Relaxed structures: Pm-3m CoAl(111) on Pm-3m Cu3Au(111)

7 cells of CoAl(111) on 4 of Cu3Au(111), with [3-1-2] along [10-1]; the film is strained by +0.0% and +0.0% in the plane and +0.2% along its normal. The learned potential PET-MAD placed the film on the substrate, for up to three pairs of terminations. DFT then relaxed up to 6 Å on each side of the interface, with the rest of the substrate held and the rest of the film rigid, and the same atoms of each slab alone.

The interface (56 Al, 24 Au, 56 Co and 72 Cu atoms), relaxed in r2SCAN+rVV10:
208
Lattice="10.5386 0 0 -5.2693 9.1267 0 0 0 38.4" pbc="T T F"
Au 2.637 1.525 6.893
Au 7.906 1.525 6.893
Au 0.002 6.088 6.893
Au 5.271 6.088 6.893
Cu 0.002 1.471 7.008
Cu 5.271 1.471 7.008
Cu -1.36 3.833 7.008
Cu 1.362 3.831 7.009
Cu 3.909 3.833 7.008
Cu 6.631 3.831 7.009
Cu -2.633 6.034 7.008
Cu 2.636 6.034 7.008
Cu -3.995 8.397 7.008
Cu -1.273 8.395 7.009
Cu 1.275 8.397 7.008
Cu 3.997 8.395 7.009
Cu 1.331 0.769 9.092
Cu 3.94 0.771 9.093
Cu 6.6 0.769 9.092
Cu 9.209 0.771 9.093
Au 0.002 3.044 9.109
Cu 2.636 3.032 9.091
Au 5.271 3.044 9.109
Cu 7.905 3.032 9.091
Cu -1.304 5.333 9.092
Cu 1.305 5.335 9.093
Cu 3.965 5.333 9.092
Cu 6.575 5.335 9.093
Au -2.633 7.608 9.109
Cu 0.001 7.595 9.091
Au 2.637 7.608 9.109
Cu 5.27 7.595 9.091
Au 0.001 0.002 11.227
Cu 2.635 0.004 11.23
Au 5.27 0.002 11.227
Cu 7.904 0.004 11.23
Cu 1.32 2.282 11.231
Cu 3.948 2.281 11.229
Cu 6.589 2.282 11.231
Cu 9.218 2.281 11.229
Au -2.634 4.565 11.227
Cu 0 4.567 11.23
Au 2.635 4.565 11.227
Cu 5.269 4.567 11.23
Cu -1.315 6.845 11.231
Cu 1.314 6.845 11.229
Cu 3.954 6.845 11.231
Cu 6.583 6.845 11.229
Au 2.625 1.505 13.348
Cu -1.315 3.788 13.331
Au -0.012 6.106 13.347
Cu 3.93 8.366 13.33
Cu -0.004 1.523 13.399
Cu 5.25 1.525 13.37
Au 7.893 1.517 13.358
Cu 1.292 3.818 13.379
Cu 3.939 3.815 13.38
Cu 6.558 3.783 13.361
Cu -2.646 6.141 13.355
Cu 2.629 6.067 13.417
Au 5.272 6.097 13.353
Cu -3.921 8.369 13.379
Cu -1.341 8.376 13.395
Cu 1.339 8.364 13.356
Cu 2.571 2.937 15.416
Cu 6.662 5.224 15.433
Cu -1.441 5.255 15.357
Cu 0.017 7.763 15.442
Cu 5.277 7.78 15.384
Cu 3.909 0.773 15.547
Cu 6.525 0.787 15.486
Cu 9.214 0.758 15.498
Cu 7.896 3.037 15.47
Au 2.668 7.603 15.543
Cu 1.305 0.792 15.603
Au 5.162 3.037 15.553
Au -0.018 3.1 15.559
Cu 1.07 5.495 15.588
Cu 4.217 5.51 15.617
Au -2.632 7.64 15.693
Au 2.644 4.532 17.251
Cu -0.825 6.505 17.292
Cu 6.131 6.602 17.307
Cu 9.146 2.11 17.547
Cu 6.707 2.274 17.497
Cu 7.758 0.116 17.564
Au 5.081 0.039 17.747
Au -2.518 4.557 17.732
Au 5.286 9.029 17.744
Cu 1.1 2.385 17.785
Cu 5.283 4.267 17.834
Cu 1.602 6.969 17.812
Cu 3.562 2.313 18.431
Cu -2.558 7.674 18.533
Cu 0.417 4.868 18.576
Cu 4.09 6.345 18.556
Co 1.902 0.687 19.442
Co 5.688 1.915 19.534
Co -1.057 3.224 19.543
Co 6.463 5.761 19.505
Co -0.228 7.171 19.512
Co 3.43 8.432 19.538
Co 2.749 4.484 19.647
Al 7.958 1.486 20.082
Al -1.767 5.435 20.14
Al 5.73 7.959 20.13
Al 4.158 0.195 20.189
Al 1.187 2.799 20.235
Al 1.979 6.682 20.245
Al 4.988 4.063 20.266
Co -0.33 1.039 21.015
Co 7.248 3.644 21.041
Co -2.567 7.559 21.039
Co 1.201 8.879 21.041
Co 3.445 2.355 21.068
Co 0.461 4.967 21.081
Co 4.225 6.241 21.08
Al 1.935 0.608 21.824
Al 5.726 1.911 21.866
Al -1.057 3.212 21.869
Al 2.71 4.521 21.938
Al 6.486 5.818 21.859
Al -0.302 7.142 21.861
Al 3.458 8.436 21.863
Co 4.202 0.178 22.675
Co 7.979 1.478 22.667
Co 1.197 2.78 22.696
Co 4.974 4.084 22.707
Co -1.802 5.395 22.672
Co 1.956 6.699 22.702
Co 5.72 7.994 22.663
Al -0.306 1.04 23.457
Al 3.459 2.341 23.48
Al 7.233 3.651 23.466
Al 0.444 4.959 23.487
Al 4.22 6.267 23.485
Al -2.564 7.566 23.468
Al 1.2 8.875 23.464
Co 1.95 0.609 24.294
Co 5.72 1.915 24.302
Co -1.055 3.216 24.303
Co 2.709 4.522 24.323
Co 6.476 5.825 24.302
Co -0.304 7.135 24.302
Co 3.46 8.436 24.302
Al 4.213 0.177 25.113
Al 7.977 1.481 25.113
Al 1.202 2.785 25.113
Al 4.966 4.088 25.113
Al -1.809 5.392 25.113
Al 1.955 6.696 25.113
Al 5.719 8 25.113
Co -0.303 1.046 25.927
Co 3.461 2.35 25.927
Co 7.224 3.654 25.927
Co 0.45 4.958 25.927
Co 4.213 6.262 25.927
Co -2.561 7.565 25.927
Co 1.202 8.869 25.927
Al 1.955 0.611 26.729
Al 5.719 1.915 26.729
Al -1.056 3.219 26.729
Al 2.708 4.522 26.729
Al 6.472 5.826 26.729
Al -0.303 7.13 26.729
Al 3.461 8.434 26.729
Co 4.213 0.178 27.535
Co 7.977 1.482 27.535
Co 1.202 2.785 27.535
Co 4.966 4.089 27.535
Co -1.809 5.393 27.535
Co 1.955 6.697 27.535
Co 5.719 8.001 27.535
Al -0.304 1.047 28.355
Al 3.46 2.351 28.355
Al 7.224 3.655 28.355
Al 0.449 4.958 28.355
Al 4.213 6.262 28.355
Al -2.562 7.566 28.355
Al 1.202 8.87 28.355
Co 1.955 0.613 29.122
Co 5.718 1.917 29.122
Co -1.056 3.22 29.122
Co 2.707 4.524 29.122
Co 6.471 5.828 29.122
Co -0.304 7.132 29.122
Co 3.46 8.436 29.122
Al 4.212 0.178 30.051
Al 7.976 1.481 30.051
Al 1.201 2.785 30.051
Al 4.965 4.089 30.051
Al -1.81 5.393 30.051
Al 1.954 6.697 30.051
Al 5.718 8 30.051
Co -0.301 1.048 30.718
Co 3.462 2.352 30.718
Co 7.226 3.655 30.718
Co 0.451 4.959 30.718
Co 4.215 6.263 30.718
Co -2.56 7.567 30.718
Co 1.204 8.871 30.718
Al 1.954 0.612 31.556
Al 5.718 1.916 31.556
Al -1.057 3.22 31.556
Al 2.707 4.524 31.556
Al 6.471 5.827 31.556
Al -0.304 7.131 31.556
Al 3.46 8.435 31.556

The strained slab of Pm-3m CoAl(111) alone (56 Al and 56 Co atoms), relaxed in r2SCAN+rVV10:
112
Lattice="10.5386 0 0 -5.2693 9.1267 0 0 0 25.6" pbc="T T F"
Co 1.956 0.605 6.792
Co 5.72 1.909 6.792
Co -1.054 3.213 6.792
Co 2.71 4.517 6.792
Co 6.473 5.821 6.792
Co -0.302 7.125 6.792
Co 3.462 8.428 6.792
Al 4.216 0.173 7.431
Al 7.98 1.477 7.431
Al 1.206 2.781 7.431
Al 4.97 4.085 7.431
Al -1.805 5.388 7.431
Al 1.958 6.692 7.431
Al 5.722 7.996 7.431
Co -0.3 1.042 8.252
Co 3.464 2.346 8.252
Co 7.228 3.65 8.252
Co 0.453 4.954 8.252
Co 4.216 6.257 8.252
Co -2.558 7.561 8.252
Co 1.205 8.865 8.252
Al 1.958 0.608 9.087
Al 5.721 1.911 9.087
Al -1.053 3.215 9.087
Al 2.71 4.519 9.087
Al 6.474 5.823 9.087
Al -0.301 7.127 9.087
Al 3.463 8.431 9.087
Co 4.215 0.173 9.91
Co 7.978 1.476 9.91
Co 1.204 2.78 9.91
Co 4.967 4.084 9.91
Co -1.807 5.388 9.91
Co 1.956 6.692 9.91
Co 5.72 7.995 9.91
Al -0.302 1.042 10.687
Al 3.462 2.346 10.687
Al 7.226 3.65 10.687
Al 0.451 4.954 10.688
Al 4.215 6.258 10.687
Al -2.56 7.561 10.688
Al 1.204 8.865 10.687
Co 1.956 0.608 11.527
Co 5.72 1.911 11.527
Co -1.055 3.215 11.527
Co 2.709 4.519 11.527
Co 6.473 5.823 11.527
Co -0.302 7.127 11.527
Co 3.462 8.431 11.527
Al 4.214 0.173 12.333
Al 7.978 1.477 12.333
Al 1.203 2.781 12.333
Al 4.967 4.084 12.333
Al -1.808 5.388 12.333
Al 1.956 6.692 12.333
Al 5.72 7.996 12.333
Co -0.302 1.042 13.148
Co 3.462 2.346 13.148
Co 7.225 3.65 13.148
Co 0.45 4.954 13.148
Co 4.214 6.258 13.148
Co -2.561 7.561 13.148
Co 1.203 8.865 13.148
Al 1.956 0.607 13.95
Al 5.72 1.911 13.95
Al -1.055 3.214 13.95
Al 2.709 4.518 13.95
Al 6.473 5.822 13.95
Al -0.302 7.126 13.95
Al 3.462 8.43 13.95
Co 4.214 0.174 14.756
Co 7.978 1.478 14.756
Co 1.203 2.781 14.756
Co 4.967 4.085 14.756
Co -1.808 5.389 14.756
Co 1.956 6.693 14.756
Co 5.72 7.997 14.756
Al -0.303 1.043 15.575
Al 3.461 2.347 15.575
Al 7.225 3.651 15.575
Al 0.45 4.954 15.575
Al 4.214 6.258 15.575
Al -2.561 7.562 15.575
Al 1.203 8.866 15.575
Co 1.955 0.609 16.342
Co 5.719 1.913 16.342
Co -1.056 3.216 16.342
Co 2.708 4.52 16.342
Co 6.472 5.824 16.342
Co -0.303 7.128 16.342
Co 3.461 8.432 16.342
Al 4.213 0.173 17.271
Al 7.977 1.477 17.271
Al 1.202 2.781 17.271
Al 4.966 4.085 17.271
Al -1.809 5.389 17.271
Al 1.955 6.692 17.271
Al 5.719 7.996 17.271
Co -0.3 1.044 17.939
Co 3.463 2.347 17.939
Co 7.227 3.651 17.939
Co 0.452 4.955 17.939
Co 4.216 6.259 17.939
Co -2.559 7.563 17.939
Co 1.205 8.867 17.939
Al 1.955 0.608 18.776
Al 5.719 1.912 18.776
Al -1.056 3.216 18.776
Al 2.708 4.519 18.776
Al 6.472 5.823 18.776
Al -0.303 7.127 18.776
Al 3.46 8.431 18.776

The interface (56 Al, 24 Au, 56 Co and 72 Cu atoms), relaxed in r2SCAN+rVV10:
208
Lattice="10.5386 0 0 -5.2693 9.1267 0 0 0 38.4" pbc="T T F"
Au 2.637 1.525 6.917
Au 7.906 1.525 6.917
Au 0.002 6.088 6.917
Au 5.271 6.088 6.917
Cu 0.002 1.471 7.032
Cu 5.271 1.471 7.032
Cu -1.36 3.833 7.032
Cu 1.362 3.831 7.033
Cu 3.909 3.833 7.032
Cu 6.631 3.831 7.033
Cu -2.633 6.034 7.032
Cu 2.636 6.034 7.032
Cu -3.995 8.397 7.032
Cu -1.273 8.395 7.033
Cu 1.275 8.397 7.032
Cu 3.997 8.395 7.033
Cu 1.331 0.769 9.116
Cu 3.94 0.771 9.117
Cu 6.6 0.769 9.116
Cu 9.209 0.771 9.117
Au 0.002 3.044 9.133
Cu 2.636 3.032 9.115
Au 5.271 3.044 9.133
Cu 7.905 3.032 9.115
Cu -1.304 5.333 9.116
Cu 1.305 5.335 9.117
Cu 3.965 5.333 9.116
Cu 6.575 5.335 9.117
Au -2.633 7.608 9.133
Cu 0.001 7.595 9.115
Au 2.637 7.608 9.133
Cu 5.27 7.595 9.115
Au 0.001 0.002 11.251
Cu 2.635 0.004 11.254
Au 5.27 0.002 11.251
Cu 7.904 0.004 11.254
Cu 1.32 2.282 11.255
Cu 3.948 2.281 11.253
Cu 6.589 2.282 11.255
Cu 9.218 2.281 11.253
Au -2.634 4.565 11.251
Cu 0 4.567 11.254
Au 2.635 4.565 11.251
Cu 5.269 4.567 11.254
Cu -1.315 6.845 11.255
Cu 1.314 6.845 11.253
Cu 3.954 6.845 11.255
Cu 6.583 6.845 11.253
Cu -0.013 1.517 13.395
Au 2.661 1.515 13.358
Au 7.892 1.534 13.386
Cu 5.25 1.562 13.406
Cu -1.283 3.796 13.367
Cu 1.313 3.801 13.387
Cu 3.956 3.789 13.404
Cu 6.548 3.787 13.37
Cu -2.635 6.115 13.361
Au -0.003 6.096 13.399
Cu 2.611 6.128 13.371
Au 5.24 6.077 13.366
Cu -3.959 8.344 13.401
Cu -1.33 8.368 13.415
Cu 1.329 8.361 13.367
Cu 3.954 8.386 13.466
Cu 6.432 0.725 15.407
Cu 1.419 0.788 15.413
Cu 3.753 5.269 15.445
Cu 6.67 5.296 15.372
Cu 2.624 3.011 15.485
Cu 7.927 3.201 15.455
Cu -1.349 5.347 15.493
Cu 1.296 5.269 15.537
Cu -0.007 7.658 15.522
Cu 3.928 0.747 15.637
Au 0.019 2.974 15.57
Cu 5.201 7.346 15.604
Au -2.697 7.601 15.621
Au 2.586 7.636 15.618
Cu 8.902 0.918 15.692
Au 5.23 3.069 15.721
Au 0.067 0.047 17.301
Cu 7.076 2.046 17.339
Cu 5.246 5.258 17.299
Cu -0.15 4.66 17.514
Cu -1.047 6.888 17.559
Cu 1.335 6.51 17.666
Au 5.395 0.132 17.774
Au 2.781 4.206 17.75
Au 7.743 4.75 17.757
Cu -0.961 2.419 17.916
Cu 3.694 7.188 17.918
Cu -2.619 8.842 17.893
Cu 1.513 1.91 18.631
Cu 5.284 3.162 18.645
Cu 8.302 0.442 18.7
Cu 6.113 7.073 18.717
Al 3.802 1.343 19.482
Al 7.662 2.804 19.561
Al 0.826 4.061 19.578
Al 4.423 5.37 19.571
Al -2.211 6.627 19.589
Al 1.531 7.91 19.578
Al 0.039 0.144 19.713
Co 6.105 1.036 20.292
Co 3.071 3.523 20.348
Co 6.741 4.928 20.334
Co 0.035 6.203 20.317
Co -0.685 2.3 20.413
Co 3.796 7.543 20.404
Co -2.994 8.8 20.38
Al 5.308 3.159 21.146
Al -1.465 4.484 21.114
Al 2.283 5.766 21.122
Al -0.704 8.383 21.091
Al 8.316 0.576 21.189
Al 1.555 1.855 21.177
Al 6.046 7.077 21.198
Co 3.812 1.406 21.956
Co 7.573 2.751 21.972
Co 0.796 4.037 21.982
Co 4.537 5.338 21.979
Co -2.215 6.644 21.979
Co 1.538 7.952 21.978
Co 0.038 0.128 22.05
Al 6.061 0.998 22.754
Al -0.714 2.309 22.799
Al 3.05 3.592 22.77
Al 6.807 4.91 22.766
Al 0.039 6.211 22.759
Al 3.792 7.512 22.797
Al -2.965 8.814 22.789
Co 8.312 0.565 23.62
Co 1.547 1.864 23.619
Co 5.308 3.167 23.6
Co -1.47 4.479 23.599
Co 2.293 5.773 23.601
Co 6.061 7.077 23.622
Co -0.71 8.382 23.593
Al 0.037 0.128 24.432
Al 3.806 1.427 24.402
Al 7.562 2.74 24.408
Al 0.79 4.042 24.41
Al 4.55 5.338 24.41
Al -2.217 6.646 24.411
Al 1.538 7.949 24.41
Co 6.058 0.997 25.229
Co -0.717 2.301 25.229
Co 3.047 3.605 25.229
Co 6.811 4.909 25.229
Co 0.036 6.212 25.229
Co 3.8 7.516 25.229
Co -2.975 8.82 25.229
Al 8.316 0.562 26.044
Al 1.541 1.866 26.044
Al 5.305 3.17 26.044
Al -1.47 4.474 26.044
Al 2.294 5.778 26.044
Al 6.058 7.082 26.044
Al -0.717 8.385 26.044
Co 0.036 0.129 26.84
Co 3.8 1.433 26.84
Co 7.564 2.736 26.84
Co 0.789 4.04 26.84
Co 4.553 5.344 26.84
Co -2.222 6.648 26.84
Co 1.541 7.952 26.84
Al 6.058 0.997 27.676
Al -0.717 2.301 27.676
Al 3.047 3.605 27.676
Al 6.811 4.909 27.676
Al 0.036 6.213 27.676
Al 3.8 7.516 27.676
Al -2.975 8.82 27.676
Co 8.316 0.563 28.442
Co 1.541 1.867 28.442
Co 5.305 3.171 28.442
Co -1.47 4.475 28.442
Co 2.294 5.779 28.442
Co 6.058 7.082 28.442
Co -0.717 8.386 28.442
Al 0.036 0.128 29.27
Al 3.8 1.432 29.27
Al 7.563 2.736 29.27
Al 0.788 4.04 29.27
Al 4.552 5.343 29.27
Al -2.223 6.647 29.27
Al 1.541 7.951 29.27
Co 6.058 0.998 30.098
Co -0.717 2.302 30.098
Co 3.047 3.606 30.098
Co 6.811 4.91 30.098
Co 0.036 6.213 30.098
Co 3.8 7.517 30.098
Co -2.975 8.821 30.098
Al 8.316 0.564 30.94
Al 1.541 1.867 30.94
Al 5.305 3.171 30.94
Al -1.47 4.475 30.94
Al 2.294 5.779 30.94
Al 6.058 7.083 30.94
Al -0.717 8.386 30.94
Co 0.037 0.129 31.55
Co 3.801 1.433 31.55
Co 7.565 2.737 31.55
Co 0.79 4.041 31.55
Co 4.554 5.345 31.55
Co -2.221 6.648 31.55
Co 1.543 7.952 31.55

The strained slab of Pm-3m CoAl(111) alone (56 Al and 56 Co atoms), relaxed in r2SCAN+rVV10:
112
Lattice="10.5386 0 0 -5.2693 9.1267 0 0 0 25.6" pbc="T T F"
Al 0.047 0.118 6.757
Al 3.81 1.422 6.757
Al 7.574 2.726 6.757
Al 0.799 4.03 6.757
Al 4.563 5.333 6.757
Al -2.212 6.637 6.757
Al 1.552 7.941 6.757
Co 6.066 0.988 7.649
Co -0.709 2.292 7.649
Co 3.055 3.596 7.649
Co 6.819 4.9 7.649
Co 0.044 6.204 7.649
Co 3.808 7.507 7.649
Co -2.967 8.811 7.649
Al 8.328 0.553 8.293
Al 1.553 1.857 8.293
Al 5.317 3.161 8.293
Al -1.458 4.464 8.293
Al 2.306 5.768 8.293
Al 6.069 7.072 8.294
Al -0.706 8.376 8.293
Co 0.047 0.119 9.236
Co 3.81 1.423 9.236
Co 7.574 2.727 9.236
Co 0.799 4.03 9.236
Co 4.563 5.334 9.236
Co -2.212 6.638 9.236
Co 1.552 7.942 9.236
Al 6.069 0.987 10.006
Al -0.706 2.291 10.006
Al 3.058 3.595 10.006
Al 6.822 4.899 10.006
Al 0.047 6.202 10.006
Al 3.811 7.506 10.006
Al -2.964 8.81 10.006
Co 8.328 0.552 10.838
Co 1.553 1.856 10.838
Co 5.317 3.16 10.838
Co -1.458 4.464 10.838
Co 2.306 5.767 10.838
Co 6.07 7.071 10.838
Co -0.705 8.375 10.838
Al 0.048 0.117 11.634
Al 3.811 1.42 11.634
Al 7.575 2.724 11.634
Al 0.8 4.028 11.634
Al 4.564 5.332 11.634
Al -2.211 6.636 11.634
Al 1.553 7.939 11.634
Co 6.07 0.985 12.457
Co -0.705 2.289 12.457
Co 3.059 3.593 12.457
Co 6.823 4.897 12.457
Co 0.048 6.2 12.457
Co 3.812 7.504 12.457
Co -2.963 8.808 12.457
Al 8.328 0.551 13.272
Al 1.553 1.855 13.272
Al 5.317 3.158 13.272
Al -1.458 4.462 13.272
Al 2.306 5.766 13.272
Al 6.07 7.07 13.272
Al -0.705 8.374 13.272
Co 0.048 0.117 14.067
Co 3.812 1.421 14.067
Co 7.575 2.725 14.067
Co 0.801 4.028 14.067
Co 4.564 5.332 14.067
Co -2.21 6.636 14.067
Co 1.553 7.94 14.067
Al 6.07 0.985 14.904
Al -0.705 2.289 14.904
Al 3.059 3.593 14.904
Al 6.822 4.897 14.904
Al 0.048 6.201 14.904
Al 3.811 7.505 14.904
Al -2.963 8.808 14.904
Co 8.328 0.552 15.67
Co 1.553 1.855 15.67
Co 5.317 3.159 15.67
Co -1.458 4.463 15.67
Co 2.306 5.767 15.67
Co 6.07 7.071 15.67
Co -0.705 8.374 15.67
Al 0.047 0.116 16.498
Al 3.811 1.42 16.498
Al 7.575 2.724 16.498
Al 0.8 4.028 16.498
Al 4.564 5.332 16.498
Al -2.211 6.635 16.498
Al 1.553 7.939 16.498
Co 6.07 0.986 17.326
Co -0.705 2.29 17.326
Co 3.059 3.594 17.326
Co 6.822 4.898 17.326
Co 0.048 6.202 17.326
Co 3.811 7.505 17.326
Co -2.963 8.809 17.326
Al 8.328 0.552 18.167
Al 1.553 1.855 18.167
Al 5.317 3.159 18.167
Al -1.458 4.463 18.167
Al 2.306 5.767 18.167
Al 6.07 7.071 18.167
Al -0.705 8.375 18.167
Co 0.049 0.118 18.777
Co 3.813 1.421 18.777
Co 7.576 2.725 18.777
Co 0.802 4.029 18.777
Co 4.565 5.333 18.777
Co -2.209 6.636 18.777
Co 1.554 7.94 18.777
